Relaxed point defects in Cs2SiAs2 (Ibam)

Each is one defect in a periodic cell, named by the atoms that it adds and removes. Nearby atoms may have rearranged, and its site needn't be the most stable one. Unless it was free, the lattice is the bulk crystal's, which may come from another functional.

One As vacancy (As19Cs20Si10, charge +1), relaxed in r2SCAN:
49
Lattice="-3.8351 7.3072 9.6766 3.8351 7.3072 -9.6766 -11.5052 7.3072 -3.2255" pbc="T T T"
Si -7.766 14.478 -11.581
As -6.452 13.337 -9.901
As -8.755 15.979 -9.945
Cs 1.067 9.411 -9.672
Si -7.623 14.667 -8.272
Cs -5.111 12.508 -6.55
As -8.813 13.351 -6.623
As -6.465 15.949 -6.594
As -5.019 8.622 -6.445
Cs -8.895 9.479 -6.393
Cs -1.329 9.455 -6.437
Si -7.653 14.63 -4.967
Si -3.839 7.297 -4.819
Cs 1.289 9.464 -3.335
Cs -10.278 12.586 -3.296
As -6.522 13.292 -3.321
As -8.845 15.926 -3.332
Cs -5.137 16.735 -3.281
Cs -1.325 5.157 -3.218
As -5.032 6.005 -3.178
As -2.634 8.582 -3.182
Cs -6.189 9.512 -3.194
Cs -2.588 12.463 -3.248
Cs -8.857 19.659 -3.212
Si -7.688 14.616 -1.684
Si -3.823 7.284 -1.538
As -8.884 13.321 -0.056
Cs -1.272 9.4 0.043
Cs -8.889 9.465 -0.04
Cs -5.228 12.434 -0.012
As -1.496 13.118 0.003
As -6.528 15.928 -0.047
Cs -10.216 16.774 -0.033
Cs -6.349 5.173 0.063
As -2.653 5.977 0.103
As -4.999 8.597 0.095
Cs -12.776 12.493 0.109
Si -7.695 14.616 1.587
Si -3.806 7.315 1.741
Cs -10.198 12.482 3.227
Cs -2.622 12.491 3.239
As -6.511 13.307 3.216
Cs -6.341 9.456 3.327
As -4.965 6.035 3.403
As -2.626 8.641 3.373
As -14.114 13.34 3.465
Si -3.779 7.355 5.05
As -4.918 8.664 6.726
Si -3.93 7.169 8.366

One As vacancy (As19Cs20Si10, charge -1), relaxed in r2SCAN:
49
Lattice="-3.8351 7.3072 9.6766 3.8351 7.3072 -9.6766 -11.5052 7.3072 -3.2255" pbc="T T T"
Si -7.489 14.734 -11.216
As -6.549 13.2 -9.501
As -8.933 15.868 -9.541
Si -7.727 14.565 -7.969
Cs -9.021 9.421 -6.579
As -5.039 8.611 -6.454
Cs -1.23 9.426 -6.447
Cs -5.095 12.485 -6.37
As -6.514 15.901 -6.368
Cs -10.203 16.786 -6.376
As -8.921 13.284 -6.322
Si -3.847 7.295 -4.86
Si -7.698 14.604 -4.764
Cs -1.275 5.145 -3.286
As -5.054 5.996 -3.263
As -2.651 8.602 -3.257
Cs -6.333 9.498 -3.253
Cs -10.256 12.52 -3.166
Cs -2.456 12.498 -3.182
As -6.512 13.282 -3.161
As -8.85 15.955 -3.159
Cs -5.077 16.727 -3.182
Si -3.843 7.288 -1.661
Si -7.676 14.616 -1.566
Cs -6.435 5.123 -0.056
As -2.646 5.979 -0.064
As -5.045 8.599 -0.07
Cs -2.335 2.086 0.003
Cs -1.321 9.505 -0.021
Cs -5.065 12.508 0.027
As -8.864 13.284 0.023
As -1.046 13.424 -0.005
As -6.476 15.911 0.038
Cs -10.226 16.768 -0.005
Cs -9.007 9.362 0.113
Si -3.866 7.278 1.538
Si -7.684 14.601 1.626
As -5.087 5.974 3.108
As -2.678 8.583 3.135
Cs -1.358 5.122 3.198
Cs -6.39 9.444 3.179
Cs -10.289 12.456 3.217
Cs -2.47 12.487 3.171
As -6.503 13.282 3.219
Si -3.891 7.271 4.748
As -2.704 5.934 6.301
As -5.089 8.581 6.322
Cs -12.873 12.745 6.463
Si -3.651 7.455 8.007

One As vacancy (As39Cs40Si20, atomic moments summing to 0.5 μB), relaxed in r2SCAN:
99
Lattice="7.6702 -14.6144 0 15.3403 0 6.4511 -11.5052 -7.3072 9.6766" pbc="T T T"
Si 7.754 -14.58 1.578
Si 3.838 -7.307 1.616
Cs 5.144 -16.731 3.199
As 6.478 -13.301 3.226
As 14.161 -13.29 3.219
Cs 2.574 -12.484 3.22
As 2.657 -8.623 3.225
As 10.33 -8.64 3.214
As 5.013 -5.988 3.229
Cs 1.277 -5.171 3.226
Cs 8.946 -5.168 3.231
Cs 5.102 -2.144 3.228
As 8.829 -15.972 3.26
Cs 10.204 -12.515 3.253
Cs 6.373 -9.446 3.254
Si 7.665 -14.609 4.834
Si 15.339 -14.611 4.834
Si 3.832 -7.305 4.84
Si 11.504 -7.314 4.834
Cs 2.582 -16.734 6.424
As 14.168 -15.933 6.445
As 1.165 -13.29 6.449
As 16.518 -13.292 6.448
Cs -2.567 -12.476 6.443
Cs 1.275 -9.439 6.449
As -2.656 -8.624 6.448
As 12.683 -8.63 6.446
As -5.014 -5.989 6.446
As 2.657 -5.985 6.449
As 10.329 -5.995 6.445
Cs -1.268 -5.165 6.441
Cs 10.227 -16.75 6.465
As -1.177 -15.942 6.452
As 6.485 -15.927 6.459
As 8.845 -13.295 6.459
Cs 5.111 -12.477 6.455
Cs 12.776 -12.479 6.453
Cs 20.489 -12.538 6.455
Cs 8.942 -9.443 6.451
Cs 16.621 -9.439 6.455
As 5.007 -8.625 6.452
As 18.011 -5.98 6.454
Cs 6.39 -5.171 6.452
Cs 14.066 -5.16 6.452
Cs 10.243 -2.133 6.451
As 14.182 -1.298 6.454
Si -0.001 -14.615 8.058
Si 7.663 -14.612 8.068
Si 15.341 -14.613 8.061
Si -3.835 -7.309 8.057
Si 3.832 -7.304 8.064
Si 11.507 -7.311 8.059
Cs 1.377 -19.742 9.67
Cs -2.581 -16.692 9.675
Cs 5.114 -16.748 9.68
Cs 12.775 -16.745 9.67
As -6.492 -15.942 9.681
As 1.161 -15.945 9.672
As 8.838 -15.932 9.682
As 16.509 -15.935 9.675
As -1.179 -13.296 9.672
As 6.49 -13.293 9.684
As 14.165 -13.291 9.674
Cs -5.125 -12.459 9.678
Cs 2.565 -12.473 9.678
Cs 10.221 -12.483 9.677
Cs -8.995 -9.398 9.68
Cs -1.259 -9.436 9.685
Cs 6.394 -9.442 9.665
Cs 14.073 -9.438 9.671
As -5.032 -8.609 9.672
As 2.652 -8.615 9.674
As 10.334 -8.634 9.672
As -2.654 -5.992 9.674
As 5.014 -5.983 9.671
As 12.68 -5.989 9.673
Cs 1.276 -5.17 9.671
Cs 8.953 -5.171 9.666
Si -0.001 -14.615 11.288
Si 7.665 -14.612 11.295
Si 15.335 -14.615 11.285
Si -3.836 -7.309 11.288
Si 3.834 -7.295 11.296
Si 11.506 -7.309 11.283
Cs 6.412 -19.791 12.907
Cs 10.208 -16.752 12.879
Cs 2.572 -16.738 12.913
As 6.49 -15.93 12.91
As 1.167 -13.295 12.899
As 8.847 -13.295 12.907
Cs 5.114 -12.474 12.907
Cs 1.307 -9.423 12.925
Cs 8.936 -9.449 12.894
As 5 -8.656 12.871
As -2.66 -8.623 12.9
As 2.645 -5.989 12.905
Cs 6.367 -5.196 12.878
Si 7.674 -14.615 14.519
Si 3.911 -7.277 14.55

One As vacancy (As19Cs20Si10, charge +1), relaxed in HSE06:
49
Lattice="-3.8351 7.3072 9.6766 3.8351 7.3072 -9.6766 -11.5052 7.3072 -3.2255" pbc="T T T"
Si -7.789 14.459 -11.58
As -6.453 13.35 -9.905
As -8.741 15.975 -9.947
Cs 1.089 9.392 -9.675
Si -7.621 14.668 -8.271
As -8.811 13.352 -6.63
As -6.47 15.943 -6.59
Cs -5.14 12.519 -6.55
As -5.022 8.616 -6.444
Cs -1.36 9.437 -6.439
Cs -8.917 9.466 -6.398
Si -7.663 14.629 -4.969
Si -3.84 7.299 -4.821
Cs 1.313 9.451 -3.329
Cs -10.247 12.614 -3.295
As -6.533 13.296 -3.323
As -8.847 15.916 -3.329
Cs -5.169 16.722 -3.276
Cs -1.349 5.17 -3.214
As -5.033 6.015 -3.18
As -2.64 8.577 -3.184
Cs -6.147 9.497 -3.194
Cs -2.544 12.491 -3.224
Cs -8.884 19.667 -3.211
Si -7.686 14.619 -1.682
Si -3.825 7.285 -1.54
As -8.889 13.332 -0.058
Cs -1.291 9.405 0.043
Cs -8.915 9.453 -0.036
Cs -5.222 12.443 -0.008
As -1.509 13.1 0.003
As -6.525 15.922 -0.042
Cs -10.206 16.764 -0.03
Cs -6.325 5.182 0.063
As -2.651 5.987 0.1
As -4.995 8.59 0.096
Cs -12.794 12.508 0.106
Si -7.699 14.618 1.587
Si -3.803 7.315 1.743
Cs -10.172 12.488 3.222
Cs -2.582 12.512 3.216
As -6.512 13.315 3.214
Cs -6.321 9.443 3.317
As -4.959 6.044 3.41
As -2.624 8.631 3.373
As -14.114 13.349 3.47
Si -3.774 7.358 5.053
As -4.908 8.662 6.729
Si -3.952 7.148 8.363

One As vacancy (As19Cs20Si10, atomic moments summing to 0.5 μB), relaxed in HSE06:
49
Lattice="-3.8351 7.3072 9.6766 3.8351 7.3072 -9.6766 -11.5052 7.3072 -3.2255" pbc="T T T"
Si -7.595 14.638 -11.319
As -8.866 15.911 -9.672
As -6.51 13.263 -9.636
Si -7.68 14.613 -8.065
As -5.034 8.608 -6.455
Cs -9.01 9.415 -6.485
Cs -1.306 9.418 -6.439
Cs -5.125 12.508 -6.443
As -8.865 13.313 -6.431
As -6.49 15.917 -6.447
Cs -10.184 16.754 -6.448
Si -3.855 7.297 -4.844
Si -7.671 14.617 -4.834
Cs -1.332 5.172 -3.254
As -5.06 6.01 -3.231
As -2.662 8.592 -3.229
Cs -6.241 9.49 -3.231
Cs -2.48 12.507 -3.209
Cs -10.236 12.597 -3.228
As -6.508 13.292 -3.221
As -8.829 15.944 -3.217
Cs -5.13 16.723 -3.213
Cs -9.038 19.86 -3.212
Si -3.848 7.286 -1.616
Si -7.666 14.613 -1.607
Cs -2.483 2.061 0.007
Cs -6.36 5.146 -0.002
As -2.655 5.988 -0.004
As -5.036 8.589 -0.007
Cs -9.002 9.384 0.019
Cs -1.349 9.459 -0.001
Cs -5.138 12.49 0.018
As -8.858 13.298 -0.011
As -1.172 13.319 0.002
As -6.484 15.905 0.012
Cs -10.192 16.743 -0.014
Si -3.843 7.297 1.611
Si -7.686 14.603 1.612
Cs -1.34 5.173 3.245
As -5.031 6.007 3.223
As -2.66 8.611 3.216
Cs -6.361 9.43 3.227
Cs -10.22 12.478 3.218
Cs -2.496 12.508 3.203
As -6.512 13.296 3.224
Si -3.842 7.314 4.844
As -2.665 5.976 6.426
As -5.028 8.614 6.454
Si -3.77 7.331 8.1

One As vacancy (As19Cs20Si10, charge -1), relaxed in HSE06:
49
Lattice="-3.8351 7.3072 9.6766 3.8351 7.3072 -9.6766 -11.5052 7.3072 -3.2255" pbc="T T T"
Si -7.487 14.732 -11.223
As -8.927 15.86 -9.557
As -6.553 13.209 -9.513
Si -7.724 14.569 -7.975
As -5.039 8.608 -6.453
Cs -1.261 9.409 -6.443
Cs -5.124 12.502 -6.374
As -6.515 15.888 -6.368
Cs -10.181 16.777 -6.384
As -8.91 13.291 -6.326
Si -3.852 7.296 -4.86
Si -7.695 14.6 -4.761
Cs -1.305 5.167 -3.287
As -5.061 6.005 -3.265
As -2.667 8.608 -3.26
Cs -6.29 9.466 -3.252
Cs -10.212 12.544 -3.167
Cs -2.425 12.521 -3.166
As -6.518 13.277 -3.159
As -8.85 15.935 -3.153
Cs -5.109 16.709 -3.187
Si -3.847 7.289 -1.666
Si -7.673 14.608 -1.562
Cs -6.407 5.137 -0.054
As -2.65 5.987 -0.07
As -5.043 8.592 -0.073
Cs -2.302 2.062 0.003
Cs -1.352 9.488 -0.019
Cs -5.092 12.518 0.028
As -8.861 13.285 0.025
As -1.055 13.433 -0.004
As -6.484 15.908 0.04
Cs -10.204 16.756 0.004
Cs -9.026 9.351 0.138
Si -3.861 7.28 1.535
Si -7.687 14.6 1.629
As -5.081 5.991 3.111
As -2.684 8.58 3.136
Cs -12.877 16.713 3.076
Cs -1.387 5.14 3.205
Cs -6.369 9.43 3.171
Cs -10.258 12.469 3.214
Cs -2.44 12.502 3.155
As -6.509 13.287 3.22
Si -3.885 7.272 4.754
As -2.707 5.939 6.313
As -5.084 8.571 6.335
Cs -12.896 12.763 6.464
Si -3.649 7.452 8.013
